Relaxed surfaces of Ti3SnO8 (P2)

Miller indices refer to the conventional cell with roughly a = 4.6 Å, b = 5.7 Å, c = 5.0 Å, beta = 90.5°. A slab's termination, or an adsorbate's site, needn't be the most stable one. Unless it was free, the lattice is the bulk crystal's, which may come from another functional.

A (001) slab (24 O, 3 Sn and 9 Ti atoms), relaxed in r2SCAN+rVV10 with the first 12 atoms held:
36
Lattice="4.5896 0 0 0 5.5723 0 0 0 28.8524" pbc="T T F"
O 3.485 3.932 12.311
O 3.337 1.167 12.412
Ti 2.251 2.854 13.181
Ti 4.545 5.566 13.181
O 1.164 1.167 13.949
O 1.016 3.932 14.05
O 3.297 2.473 14.797
O 3.524 5.172 14.78
Sn 2.228 0.872 15.661
Ti 4.523 3.659 15.661
O 1.16 2.473 16.525
O 0.933 5.172 16.542
O 3.414 4.046 7.444
O 3.477 1.275 7.474
Ti 2.543 2.74 8.25
Ti 4.391 5.53 8.262
O 1.247 1.068 8.893
O 1.021 3.851 9.035
O 3.352 2.508 9.888
O 3.58 5.248 9.871
Sn 2.224 0.902 10.692
Ti 0.101 3.694 10.66
O 1.192 2.459 11.56
O 1.001 5.16 11.58
O 3.444 3.936 17.299
O 3.303 1.165 17.378
Ti 2.297 2.781 18.162
Ti 4.482 5.53 18.156
O 1.135 1.129 18.823
O 0.983 3.906 18.964
O 3.152 2.509 19.847
O 3.582 5.253 19.89
Sn 2.077 0.888 20.584
Ti 0.207 3.707 20.62
O 0.833 2.227 21.424
O 1.23 4.927 21.501

A (001) slab (48 O, 6 Sn and 18 Ti atoms), relaxed in r2SCAN+rVV10:
72
Lattice="4.5896 0 0 0 11.1446 0 0 0 29.5822" pbc="T T F"
Sn 2.739 0.202 7.469
O 1.614 2.108 8.115
O 0.699 5.091 8.145
O 1.142 9.017 8.144
O 0.899 10.434 8.203
Ti 0.35 3.404 8.556
O 3.342 7.096 8.882
O 3.876 1.374 9.033
O 3.269 4.004 9.116
O 3.221 9.963 9.166
Ti 4.361 5.853 9.61
Ti 2.261 8.44 9.567
Ti 2.538 2.449 9.851
Ti 0.054 10.941 10.029
O 0.939 3.582 10.349
O 1.185 6.78 10.429
O 1.432 0.982 10.624
O 0.983 9.479 10.778
O 3.602 5.254 11.331
O 3.302 8.133 11.421
O 3.382 2.433 11.554
O 3.661 10.825 11.619
Ti 0.002 3.729 12.231
Sn 2.253 6.526 12.182
Ti 4.507 9.181 12.361
Sn 2.258 0.848 12.465
O 1.017 5.188 13.049
O 1.223 2.51 13.163
O 1.19 8.044 13.172
O 1 10.715 13.35
O 3.529 3.94 13.813
O 3.337 6.762 13.934
O 3.46 9.515 14.005
O 3.346 1.178 14.13
Ti 4.518 5.578 14.681
Ti 2.293 2.881 14.784
Ti 2.208 8.453 14.798
Ti 4.573 0.006 14.902
O 1.155 6.75 15.452
O 1.164 1.19 15.648
O 1.041 3.943 15.577
O 0.972 9.512 15.769
O 3.502 5.143 16.232
O 3.311 2.471 16.41
O 3.278 8.082 16.419
O 3.484 10.76 16.534
Sn 2.243 6.421 17.117
Ti 4.584 3.609 17.222
Sn 2.248 0.953 17.4
Ti 4.499 9.301 17.351
O 0.84 5.253 17.964
O 1.119 8.005 18.028
O 1.199 2.56 18.161
O 0.899 10.826 18.251
O 3.518 3.906 18.804
O 3.069 6.554 18.959
O 3.316 1.207 19.153
O 3.562 9.154 19.233
Ti 4.447 5.368 19.553
Ti 1.963 8.021 19.731
Ti 0.14 0.28 19.972
Ti 2.24 2.868 20.015
O 1.28 4.391 20.416
O 0.625 6.947 20.549
O 1.232 9.576 20.466
O 1.159 1.524 20.701
Ti 4.151 8.976 21.026
O 3.359 3.445 21.438
O 3.602 4.862 21.379
O 3.802 10.664 21.437
O 2.887 7.681 21.467
Sn 1.762 5.775 22.114

A (001) slab (40 O, 5 Sn and 15 Ti atoms), relaxed in r2SCAN+rVV10 with the first 24 atoms held:
60
Lattice="4.5896 0 0 0 5.5723 0 0 0 38.7739" pbc="T T F"
O 3.297 2.473 14.797
O 3.524 5.172 14.78
Sn 2.228 0.872 15.661
Ti 4.523 3.659 15.661
O 1.16 2.473 16.525
O 0.933 5.172 16.542
O 3.441 3.932 17.271
O 3.293 1.167 17.372
Ti 2.206 2.854 18.141
Ti 4.501 5.566 18.141
O 1.12 1.167 18.91
O 0.972 3.932 19.011
O 3.48 5.172 19.741
O 3.253 2.473 19.758
Sn 2.184 0.872 20.622
Ti 4.479 3.659 20.622
O 1.115 2.473 21.486
O 0.889 5.172 21.502
O 3.396 3.932 22.232
O 3.248 1.167 22.333
Ti 2.162 2.854 23.102
Ti 4.457 5.566 23.102
O 1.075 1.167 23.871
O 0.927 3.932 23.972
O 3.419 4.062 7.437
O 3.473 1.292 7.466
Ti 2.553 2.754 8.247
Ti 4.384 5.547 8.26
O 1.243 1.089 8.886
O 1.026 3.871 9.03
O 3.356 2.522 9.885
O 3.576 5.263 9.867
Ti 0.121 3.706 10.649
Sn 2.21 0.916 10.685
O 1.2 2.482 11.562
O 0.992 5.172 11.577
O 3.492 3.939 12.317
O 3.322 1.167 12.398
Ti 2.297 2.876 13.186
Ti 4.519 5.568 13.188
O 1.156 1.152 13.951
O 1.016 3.928 14.052
O 3.21 2.476 24.721
O 3.436 5.174 24.703
Sn 2.135 0.869 25.578
Ti 4.472 3.645 25.58
O 1.085 2.481 26.434
O 0.834 5.174 26.461
O 3.364 3.927 27.224
O 3.212 1.16 27.299
Ti 2.227 2.779 28.091
Ti 4.39 5.525 28.078
O 1.046 1.124 28.741
O 0.902 3.902 28.885
O 3.071 2.502 29.771
O 3.496 5.246 29.813
Sn 1.988 0.88 30.502
Ti 0.127 3.702 30.54
O 0.751 2.221 31.346
O 1.144 4.921 31.425
